Relaxed structures: Pm-3m PdCu3(111) on P63/mmc Ru(0001)

1 cell of PdCu3(111) on 4 of Ru(0001), with [1-10] along [11-20]; the film is strained by +4.2% and +4.2% in the plane and −2.5% along its normal. The learned potential PET-MAD placed the film on the substrate, for up to three pairs of terminations. DFT then relaxed up to 6 Å on each side of the interface, with the rest of the substrate held and the rest of the film rigid, and the same atoms of each slab alone.

The strained slab of Pm-3m PdCu3(111) alone (18 Cu and 6 Pd atoms), relaxed in r2SCAN+rVV10:
24
Lattice="5.3983 0 0 -2.6992 4.6751 0 0 0 24" pbc="T T F"
Pd 2.703 1.559 6.887
Cu 0.005 1.616 6.952
Cu -1.291 3.861 6.953
Cu 1.295 3.861 6.953
Cu 2.703 0.021 8.949
Cu 1.372 2.324 8.947
Cu 4.035 2.324 8.948
Pd -2.694 4.671 8.928
Cu 1.348 0.777 10.983
Cu 4.054 0.775 10.982
Pd 0.006 3.114 10.971
Cu 2.703 3.116 10.982
Cu 0.002 1.552 13.014
Pd 2.703 1.556 13.026
Cu -1.351 3.897 13.013
Cu 1.358 3.896 13.016
Cu -1.328 2.348 15.05
Pd 0.006 0 15.071
Cu 1.332 2.347 15.051
Cu 0.001 4.653 15.05
Cu 1.409 0.814 17.047
Cu 3.991 0.813 17.042
Cu 2.704 3.052 17.045
Pd 0.003 3.119 17.113
